Relaxed surfaces of ScHfAgSe2S2 (P4122)

Miller indices refer to the conventional cell with roughly a = 7.8 Å, c = 11.0 Å. A slab's termination, or an adsorbate's site, needn't be the most stable one. Unless it was free, the lattice is the bulk crystal's, which may come from another functional.

A (110) slab (8 Ag, 8 Hf, 16 S, 8 Sc and 16 Se atoms), relaxed in r2SCAN:
56
Lattice="10.8789 0 0 0 10.9831 0 0 0 25.9831" pbc="T T F"
Se 2.586 3.983 8.626
S 0.323 1.412 8.719
Se 5.384 7.176 8.651
Ag 1.492 8.219 8.734
S 7.975 9.412 8.69
Se 10.62 6.541 8.842
S 3.053 9.938 8.875
Se 8.121 4.175 9.008
S 5.31 1.27 9.056
Hf 2.734 1.494 9.206
Sc 10.876 3.825 9.162
Sc 7.92 6.939 9.17
Hf 5.625 9.716 9.2
Ag 9.491 0.012 9.855
Ag 4.092 5.467 10.184
Sc 2.7 9.494 11.549
Sc 5.501 1.519 11.611
Hf 8.084 4.134 11.59
S 10.672 4.27 11.616
S 8.345 6.692 11.623
Hf 0.071 6.837 11.552
Se 0.022 9.462 11.616
Se 2.802 1.262 11.714
Se 8.172 1.495 11.736
S 2.585 6.899 11.735
Se 5.403 9.766 11.709
S 5.547 4.114 11.845
Ag 1.353 2.998 12.993
Ag 6.792 7.985 12.99
S 0.108 6.869 14.138
S 8.024 4.084 14.248
Se 2.733 9.488 14.247
Se 10.843 1.217 14.274
Se 8.242 9.721 14.269
Se 5.461 1.521 14.367
Sc 8.14 1.489 14.434
Hf 5.51 4.146 14.431
S 2.906 4.291 14.36
S 5.232 6.713 14.367
Hf 2.645 6.85 14.393
Sc 0.061 9.464 14.372
Ag 9.532 5.516 15.799
Ag 4.052 10.971 16.128
Hf 0.186 1.267 16.783
Sc 2.481 4.044 16.813
Sc 5.437 7.158 16.821
Hf 8.174 9.489 16.777
S 10.749 9.713 16.927
Se 2.681 6.808 16.975
S 8.493 1.045 17.108
Se 5.181 4.442 17.141
Ag 6.932 2.764 17.25
S 2.536 1.571 17.293
Se 10.823 3.807 17.332
S 5.762 9.571 17.264
Se 8.025 7 17.357

A (110) slab with CO added as an adsorbate (8 Ag, 1 C, 8 Hf, 1 O, 16 S, 8 Sc and 16 Se atoms), relaxed in r2SCAN with the first 29 atoms held:
58
Lattice="10.8789 0 0 0 10.9831 0 0 0 25.9831" pbc="T T F"
Se 2.586 3.983 7.376
Se 5.384 7.176 7.401
S 7.975 9.412 7.44
S 0.323 1.412 7.469
Ag 1.492 8.219 7.484
Se 10.62 6.541 7.592
S 3.053 9.938 7.625
S 5.31 1.27 7.806
Se 8.121 4.175 7.758
Sc 10.876 3.825 7.912
Sc 7.92 6.939 7.92
Hf 5.625 9.716 7.95
Hf 2.734 1.494 7.956
Ag 9.491 0.012 8.605
Ag 4.092 5.467 8.934
Hf 8.084 4.134 10.34
Hf 0.071 6.837 10.302
Sc 2.7 9.494 10.299
Sc 5.501 1.519 10.361
S 10.672 4.27 10.366
S 8.345 6.692 10.373
Se 0.022 9.462 10.366
Se 2.802 1.262 10.464
Se 8.172 1.495 10.486
S 2.585 6.899 10.485
Se 5.403 9.766 10.459
S 5.547 4.114 10.595
Ag 1.353 2.998 11.743
Ag 6.792 7.985 11.74
S 0.122 6.875 12.892
Se 10.826 1.228 13.037
S 8.032 4.093 12.988
Se 2.723 9.477 13.007
Se 8.229 9.725 13.024
Se 5.447 1.513 13.116
S 2.904 4.279 13.146
S 5.24 6.705 13.124
Sc 0.054 9.466 13.131
Sc 8.107 1.494 13.173
Hf 5.488 4.131 13.193
Hf 2.666 6.83 13.161
Ag 9.577 5.621 14.559
Ag 4.022 0.001 14.897
Hf 0.069 1.238 15.542
Hf 8.111 9.583 15.533
Sc 5.449 7.072 15.586
Sc 2.529 4.008 15.653
Se 2.706 6.796 15.749
S 10.701 9.721 15.702
S 8.354 1.153 15.791
Ag 7.943 3.716 15.901
Se 5.366 4.313 15.856
S 5.704 9.516 16.002
S 2.438 1.533 16.06
Se 10.791 3.825 16.176
Se 8.054 7.062 16.154
C 2.649 4.267 18.006
O 2.671 4.381 19.126

A (110) slab with CO added as an adsorbate (8 Ag, 1 C, 8 Hf, 1 O, 16 S, 8 Sc and 16 Se atoms), relaxed in r2SCAN with the first 29 atoms held:
58
Lattice="10.8789 0 0 0 10.9831 0 0 0 25.9831" pbc="T T F"
Se 2.586 3.983 7.376
Se 5.384 7.176 7.401
S 7.975 9.412 7.44
S 0.323 1.412 7.469
Ag 1.492 8.219 7.484
Se 10.62 6.541 7.592
S 3.053 9.938 7.625
S 5.31 1.27 7.806
Se 8.121 4.175 7.758
Sc 10.876 3.825 7.912
Sc 7.92 6.939 7.92
Hf 5.625 9.716 7.95
Hf 2.734 1.494 7.956
Ag 9.491 0.012 8.605
Ag 4.092 5.467 8.934
Hf 8.084 4.134 10.34
Hf 0.071 6.837 10.302
Sc 2.7 9.494 10.299
Sc 5.501 1.519 10.361
S 10.672 4.27 10.366
S 8.345 6.692 10.373
Se 0.022 9.462 10.366
Se 2.802 1.262 10.464
Se 8.172 1.495 10.486
S 2.585 6.899 10.485
Se 5.403 9.766 10.459
S 5.547 4.114 10.595
Ag 1.353 2.998 11.743
Ag 6.792 7.985 11.74
S 0.101 6.861 12.89
Se 10.847 1.214 13.022
S 8.02 4.069 12.998
Se 2.721 9.481 12.999
Se 8.237 9.716 13.041
Se 5.454 1.514 13.12
S 2.905 4.29 13.109
S 5.228 6.709 13.117
Hf 2.635 6.85 13.132
Sc 0.022 9.46 13.134
Sc 8.139 1.441 13.187
Hf 5.513 4.137 13.171
Ag 9.571 5.452 14.533
Ag 4.047 10.953 14.862
Hf 0.191 1.257 15.528
Sc 2.482 4.036 15.559
Sc 5.399 7.127 15.565
Hf 8.146 9.452 15.617
Se 2.67 6.801 15.724
S 10.767 9.713 15.687
S 8.501 1.059 15.838
Se 5.174 4.432 15.896
S 2.544 1.564 16.038
Ag 6.949 2.781 15.998
Se 10.835 3.797 16.125
Se 8.012 6.94 16.08
S 5.732 9.544 16.052
C 8.42 9.49 17.969
O 8.533 9.463 19.09

A (110) slab (8 Ag, 8 Hf, 16 S, 8 Sc and 16 Se atoms), relaxed in r2SCAN with the first 29 atoms held:
56
Lattice="10.8789 0 0 0 10.9831 0 0 0 25.9831" pbc="T T F"
Se 2.586 3.983 7.376
Se 5.384 7.176 7.401
S 7.975 9.412 7.44
S 0.323 1.412 7.469
Ag 1.492 8.219 7.484
Se 10.62 6.541 7.592
S 3.053 9.938 7.625
S 5.31 1.27 7.806
Se 8.121 4.175 7.758
Sc 10.876 3.825 7.912
Sc 7.92 6.939 7.92
Hf 5.625 9.716 7.95
Hf 2.734 1.494 7.956
Ag 9.491 0.012 8.605
Ag 4.092 5.467 8.934
Hf 8.084 4.134 10.34
Hf 0.071 6.837 10.302
Sc 2.7 9.494 10.299
Sc 5.501 1.519 10.361
S 10.672 4.27 10.366
S 8.345 6.692 10.373
Se 0.022 9.462 10.366
Se 2.802 1.262 10.464
Se 8.172 1.495 10.486
S 2.585 6.899 10.485
Se 5.403 9.766 10.459
S 5.547 4.114 10.595
Ag 1.353 2.998 11.743
Ag 6.792 7.985 11.74
S 0.122 6.879 12.891
Se 10.827 1.227 13.031
S 8.04 4.095 12.988
Se 2.725 9.483 13.011
Se 8.228 9.724 13.029
Se 5.452 1.515 13.114
S 2.905 4.279 13.14
S 5.239 6.705 13.126
Sc 0.051 9.472 13.137
Sc 8.114 1.491 13.177
Hf 5.51 4.132 13.19
Hf 2.665 6.849 13.154
Ag 9.59 5.626 14.569
Ag 4.029 0.014 14.908
Hf 0.087 1.257 15.538
Hf 8.113 9.589 15.54
Sc 2.553 4.026 15.592
Sc 5.448 7.07 15.591
Se 2.703 6.769 15.746
S 10.707 9.735 15.702
S 8.364 1.164 15.789
Ag 7.939 3.724 15.891
Se 5.346 4.307 15.855
S 2.455 1.561 16.047
S 5.704 9.516 15.998
Se 10.827 3.843 16.15
Se 8.053 7.065 16.152
